Relaxed surfaces of NdCoAsH (P4/nmm)

Miller indices refer to the conventional cell with roughly a = 4.0 Å, c = 7.7 Å. A slab's termination, or an adsorbate's site, needn't be the most stable one. Unless it was free, the lattice is the bulk crystal's, which may come from another functional.

A (101) slab (6 As, 6 Co, 6 H and 6 Nd atoms, net moment 3 μB), relaxed in r2SCAN:
24
Lattice="4.0009 0 0 0 8.5938 0 0 0 25.4998" pbc="T T F"
As 1 5.658 7.777
H 1 1.965 8.292
Co 3.001 6.184 8.617
Nd 3.001 3.275 8.955
Nd 1 8.382 9.403
H 3.001 1.049 9.888
Co 1 5.438 10.15
As 3.001 6.494 10.853
As 1 3.343 11.264
H 1 0.116 11.755
Co 3.001 4.417 11.883
Nd 3.001 1.272 12.371
Nd 1 6.603 13.129
Co 1 3.457 13.616
H 3.001 7.758 13.745
As 3.001 4.532 14.236
As 1 1.38 14.647
Co 3.001 2.437 15.35
H 1 6.826 15.612
Nd 3.001 8.086 16.097
Nd 1 4.599 16.545
Co 1 1.691 16.883
H 3.001 5.91 17.208
As 3.001 2.216 17.723

A (102) slab (8 As, 8 Co, 8 H and 8 Nd atoms, net moment 11.1 μB), relaxed in r2SCAN:
32
Lattice="4.0009 0 0 0 11.0397 0 0 0 25.1673" pbc="T T F"
H 1 2.988 7.706
As 1 6.204 7.969
Co 1 8.506 8.171
Nd 1 0.833 8.448
As 3.001 9.745 8.422
Nd 3.001 4.152 8.715
Co 3.001 7.331 8.962
H 3.001 1.812 9.183
Co 1 5.993 10.345
H 1 0.415 10.631
As 1 3.668 10.994
Nd 1 9.098 10.967
As 3.001 6.77 11.301
Nd 3.001 1.421 11.641
Co 3.001 4.499 11.87
H 3.001 10.027 11.897
Co 1 3.081 13.297
H 1 8.592 13.27
Nd 1 6.159 13.526
As 1 0.809 13.866
As 3.001 3.912 14.173
Nd 3.001 9.522 14.2
H 3.001 7.164 14.537
Co 3.001 1.587 14.823
H 1 5.768 15.984
Co 1 0.249 16.205
Nd 1 3.428 16.452
Nd 3.001 6.747 16.719
As 1 8.875 16.745
Co 3.001 10.113 16.996
As 3.001 1.376 17.198
H 3.001 4.592 17.461

A (001) slab (8 As, 8 Co, 8 H and 8 Nd atoms, net moment 7.5 μB), relaxed in r2SCAN:
32
Lattice="5.6581 0 0 0 5.6581 0 0 0 30.7313" pbc="T T F"
H 2.829 1.415 7.871
H 2.829 4.244 7.871
Nd 1.602 0 9.094
Nd 4.056 2.829 9.094
As 4.324 0 10.329
As 1.334 2.829 10.329
Co 2.829 1.415 11.496
Co 2.829 4.244 11.496
Co 0 1.415 11.611
Co 0 4.244 11.611
As 1.442 0 12.771
As 4.216 2.829 12.771
Nd 4.242 0 14.033
Nd 1.416 2.829 14.033
H 0 1.415 15.365
H 2.829 1.415 15.367
H 0 4.244 15.365
H 2.829 4.244 15.367
Nd 1.413 0 16.698
Nd 4.245 2.829 16.698
As 4.271 0 17.961
As 1.387 2.829 17.961
Co 2.829 1.415 19.12
Co 2.829 4.244 19.12
Co 0 1.415 19.235
Co 0 4.244 19.235
As 1.495 0 20.402
As 4.163 2.829 20.402
Nd 4.431 0 21.637
Nd 1.227 2.829 21.637
H 0 1.415 22.861
H 0 4.244 22.861

A (201) slab (12 As, 12 Co, 12 H and 12 Nd atoms, net moment 5.1 μB), relaxed in r2SCAN:
48
Lattice="4.0009 0 0 0 15.7287 0 0 0 27.1278" pbc="T T F"
H 1 2.917 7.746
Nd 3.001 4.27 8.264
As 1 13.791 8.33
As 3.001 7.386 8.694
Co 1 6.408 8.986
Co 3.001 14.527 9.054
Nd 1 1.085 9.427
H 3.001 2.342 9.575
H 1 10.432 9.669
Nd 3.001 11.71 9.96
As 1 4.681 10.466
Co 3.001 5.951 10.612
Co 1 14.108 10.699
Nd 1 8.462 11.035
As 3.001 15.287 11.206
H 3.001 9.766 11.373
H 1 1.853 11.699
Nd 3.001 3.108 12.117
As 1 12.3 12.236
Co 1 5.547 12.604
Co 3.001 13.468 12.618
As 3.001 6.76 12.838
H 1 9.233 13.309
Nd 1 0.128 13.412
Nd 3.001 10.512 13.716
H 3.001 1.407 13.818
As 1 3.88 14.29
Co 3.001 5.093 14.524
Co 1 12.901 14.51
As 3.001 14.068 14.892
Nd 1 7.532 15.011
H 3.001 8.787 15.429
H 1 0.874 15.755
As 1 11.082 15.922
Nd 3.001 2.178 16.092
Co 3.001 12.261 16.429
Co 1 4.689 16.516
As 3.001 5.959 16.662
Nd 1 14.659 17.167
H 3.001 0.208 17.459
H 1 8.298 17.553
Nd 3.001 9.555 17.701
Co 3.001 4.232 18.141
Co 1 11.842 18.074
As 1 3.254 18.434
As 3.001 12.577 18.797
Nd 1 6.37 18.863
H 3.001 7.724 19.382
